Relaxed structures: Fm-3m RbBr(100) on P63/mmc MoSe2(0001)

5 cells of RbBr(100) on 12 of MoSe2(0001), with [001] along [11-20]; the film is strained by +0.3% and −3.5% in the plane and +0.5% along its normal. The learned potential PET-MAD placed the film on the substrate, for up to three pairs of terminations. DFT then relaxed up to 6 Å on each side of the interface, with the rest of the substrate held and the rest of the film rigid, and the same atoms of each slab alone.

The interface (30 Br, 48 Mo, 30 Rb and 96 Se atoms), relaxed in r2SCAN+rVV10:
204
Lattice="6.6199 0 0 -3.31 17.1991 0 0 0 57.6" pbc="T T F"
Se 1.66 0.955 6.927
Se 4.97 0.955 6.927
Se 0.005 3.822 6.927
Se 3.315 3.822 6.927
Se 1.66 6.688 6.927
Se 4.97 6.688 6.927
Se 0.005 9.555 6.927
Se 3.315 9.555 6.927
Se -1.65 12.421 6.927
Se 1.66 12.421 6.927
Se 0.005 15.288 6.927
Se 3.315 15.288 6.927
Mo 0.003 1.91 8.582
Mo 3.313 1.91 8.582
Mo 1.658 4.777 8.582
Mo 4.968 4.777 8.582
Mo 0.003 7.643 8.582
Mo 3.313 7.643 8.582
Mo -1.652 10.51 8.582
Mo 1.658 10.51 8.582
Mo 0.003 13.376 8.582
Mo 3.313 13.376 8.582
Mo -1.652 16.243 8.582
Mo 1.658 16.243 8.582
Se 1.657 0.954 10.231
Se 4.967 0.954 10.231
Se 0.002 3.82 10.231
Se 3.312 3.82 10.231
Se 1.657 6.687 10.231
Se 4.967 6.687 10.231
Se 0.002 9.553 10.231
Se 3.312 9.553 10.231
Se -1.653 12.42 10.231
Se 1.657 12.42 10.231
Se 0.002 15.286 10.231
Se 3.312 15.286 10.231
Se 0 1.911 13.516
Se 3.31 1.911 13.516
Se 1.655 4.777 13.516
Se 4.965 4.777 13.516
Se 0 7.644 13.516
Se 3.31 7.644 13.516
Se -1.655 10.511 13.516
Se 1.655 10.511 13.516
Se 0 13.377 13.516
Se 3.31 13.377 13.516
Se -1.655 16.244 13.516
Se 1.655 16.244 13.516
Mo 1.655 0.956 15.175
Mo 4.965 0.956 15.175
Mo 0 3.822 15.175
Mo 3.31 3.822 15.175
Mo 1.655 6.689 15.175
Mo 4.965 6.689 15.175
Mo 0 9.555 15.175
Mo 3.31 9.555 15.175
Mo -1.655 12.422 15.175
Mo 1.655 12.422 15.175
Mo 0 15.288 15.175
Mo 3.31 15.288 15.175
Se 0 1.911 16.834
Se 3.31 1.911 16.834
Se 1.655 4.777 16.834
Se 4.965 4.777 16.834
Se 0 7.644 16.834
Se 3.31 7.644 16.834
Se -1.655 10.511 16.834
Se 1.655 10.511 16.834
Se 0 13.377 16.834
Se 3.31 13.377 16.834
Se -1.655 16.244 16.834
Se 1.655 16.244 16.834
Se 1.655 0.956 20.079
Se 4.965 0.956 20.079
Se 0 3.822 20.079
Se 3.31 3.822 20.079
Se 1.655 6.689 20.079
Se 4.965 6.689 20.079
Se 0 9.555 20.079
Se 3.31 9.555 20.079
Se -1.655 12.422 20.079
Se 1.655 12.422 20.079
Se 0 15.288 20.079
Se 3.31 15.288 20.079
Mo 0 1.911 21.738
Mo 3.31 1.911 21.738
Mo 1.655 4.777 21.738
Mo 4.965 4.777 21.738
Mo 0 7.644 21.738
Mo 3.31 7.644 21.738
Mo -1.655 10.511 21.738
Mo 1.655 10.511 21.738
Mo 0 13.377 21.738
Mo 3.31 13.377 21.738
Mo -1.655 16.244 21.738
Mo 1.655 16.244 21.738
Se 1.655 0.956 23.397
Se 4.965 0.956 23.397
Se 0 3.822 23.397
Se 3.31 3.822 23.397
Se 1.655 6.689 23.397
Se 4.965 6.689 23.397
Se 0 9.555 23.397
Se 3.31 9.555 23.397
Se -1.655 12.422 23.397
Se 1.655 12.422 23.397
Se 0 15.288 23.397
Se 3.31 15.288 23.397
Se -0.003 1.926 26.647
Se 3.312 1.926 26.648
Se 0.004 13.372 26.628
Se 3.305 13.372 26.627
Se -1.655 16.249 26.618
Se 1.654 16.256 26.63
Se 1.655 4.786 26.674
Se 4.965 4.787 26.676
Se 0.002 7.638 26.68
Se 3.308 7.638 26.68
Se -1.655 10.495 26.651
Se 1.654 10.501 26.662
Mo 1.655 0.953 28.288
Mo 4.965 0.96 28.301
Mo 0.002 3.82 28.324
Mo 3.307 3.82 28.324
Mo 1.655 6.688 28.344
Mo 4.964 6.693 28.338
Mo -0.003 9.557 28.323
Mo 3.312 9.557 28.323
Mo -1.656 12.424 28.281
Mo 1.655 12.428 28.3
Mo -0.005 15.289 28.276
Mo 3.314 15.288 28.275
Se -0.007 13.388 29.942
Se 3.317 13.388 29.942
Se -1.656 16.236 29.93
Se 1.655 16.234 29.933
Se 0.007 1.894 29.963
Se 3.302 1.894 29.963
Se 1.654 4.766 29.988
Se 4.964 4.769 29.983
Se 0 7.654 29.997
Se 3.309 7.654 29.997
Se -1.656 10.536 29.962
Se 1.654 10.531 29.968
Rb 1.67 2.758 33.407
Br 4.98 2.757 33.421
Rb 4.98 6.198 33.423
Rb -1.638 13.055 33.41
Br 1.672 13.057 33.434
Br 1.67 6.2 33.457
Br -1.633 9.601 33.498
Rb 1.677 9.608 33.495
Br -1.636 16.519 33.537
Rb 1.674 16.515 33.537
Br 1.673 2.743 36.855
Rb 4.983 2.749 36.865
Rb 1.672 6.178 36.877
Br 4.982 6.182 36.865
Rb -1.633 9.621 36.898
Br 1.677 9.621 36.897
Br -1.636 13.061 36.856
Rb 1.674 13.059 36.87
Rb -1.636 16.503 36.915
Br 1.674 16.503 36.917
Rb 1.671 2.738 40.315
Br 4.981 2.738 40.315
Br 1.671 6.178 40.315
Rb 4.981 6.178 40.315
Br -1.639 9.618 40.315
Rb 1.671 9.618 40.315
Rb -1.639 13.058 40.315
Br 1.671 13.058 40.315
Br -1.639 16.497 40.315
Rb 1.671 16.497 40.315
Br 1.671 2.738 43.76
Rb 4.981 2.738 43.76
Rb 1.671 6.178 43.76
Br 4.981 6.178 43.76
Rb -1.639 9.618 43.76
Br 1.671 9.618 43.76
Br -1.639 13.058 43.76
Rb 1.671 13.058 43.76
Rb -1.639 16.497 43.76
Br 1.671 16.497 43.76
Rb 1.68 2.745 47.211
Br 4.99 2.744 47.206
Br 1.68 6.184 47.206
Rb 4.99 6.184 47.211
Br -1.63 9.623 47.206
Rb 1.68 9.624 47.211
Rb -1.63 13.064 47.211
Br 1.68 13.063 47.206
Br -1.63 16.503 47.206
Rb 1.68 16.504 47.211
Br 1.672 2.743 50.636
Rb 4.982 2.741 50.635
Rb 1.672 6.181 50.635
Br 4.982 6.183 50.636
Rb -1.638 9.621 50.635
Br 1.672 9.622 50.636
Br -1.638 13.062 50.636
Rb 1.672 13.06 50.635
Rb -1.638 16.5 50.635
Br 1.672 16.502 50.636

The strained slab of Fm-3m RbBr(100) alone (30 Br and 30 Rb atoms), relaxed in r2SCAN+rVV10:
60
Lattice="6.6199 0 0 -3.31 17.1991 0 0 0 30.24" pbc="T T F"
Rb 1.671 2.745 6.539
Br 4.981 2.756 6.533
Br 1.672 6.194 6.531
Rb 4.981 6.191 6.527
Br -1.636 9.633 6.517
Rb 1.672 9.635 6.545
Rb -1.648 13.063 6.515
Br 1.671 13.077 6.535
Br -1.642 16.507 6.518
Rb 1.668 16.514 6.542
Rb -1.643 9.622 9.948
Rb -1.64 16.496 9.945
Br 1.675 2.741 9.964
Rb 4.983 2.744 9.961
Rb 1.667 6.177 9.953
Br 4.978 6.185 9.958
Br 1.666 9.623 9.965
Br -1.649 13.061 9.951
Rb 1.663 13.066 9.955
Br 1.667 16.505 9.965
Rb 1.668 2.731 13.405
Br 4.978 2.731 13.405
Br 1.668 6.171 13.405
Rb 4.978 6.171 13.405
Br -1.642 9.611 13.405
Rb 1.668 9.611 13.405
Rb -1.642 13.05 13.405
Br 1.668 13.05 13.405
Br -1.642 16.49 13.405
Rb 1.668 16.49 13.405
Br 1.668 2.731 16.849
Rb 4.978 2.731 16.849
Rb 1.668 6.171 16.849
Br 4.978 6.171 16.849
Rb -1.642 9.611 16.849
Br 1.668 9.611 16.849
Br -1.642 13.05 16.849
Rb 1.668 13.05 16.849
Rb -1.642 16.49 16.849
Br 1.668 16.49 16.849
Rb 1.676 2.737 20.3
Br 4.986 2.737 20.295
Br 1.676 6.176 20.295
Rb 4.986 6.177 20.3
Br -1.634 9.616 20.295
Rb 1.676 9.617 20.3
Rb -1.634 13.057 20.3
Br 1.676 13.056 20.295
Br -1.634 16.496 20.295
Rb 1.676 16.497 20.3
Br 1.668 2.736 23.725
Rb 4.979 2.734 23.725
Rb 1.669 6.173 23.725
Br 4.978 6.175 23.725
Rb -1.641 9.613 23.725
Br 1.668 9.615 23.725
Br -1.641 13.055 23.725
Rb 1.669 13.053 23.725
Rb -1.641 16.493 23.725
Br 1.669 16.495 23.725
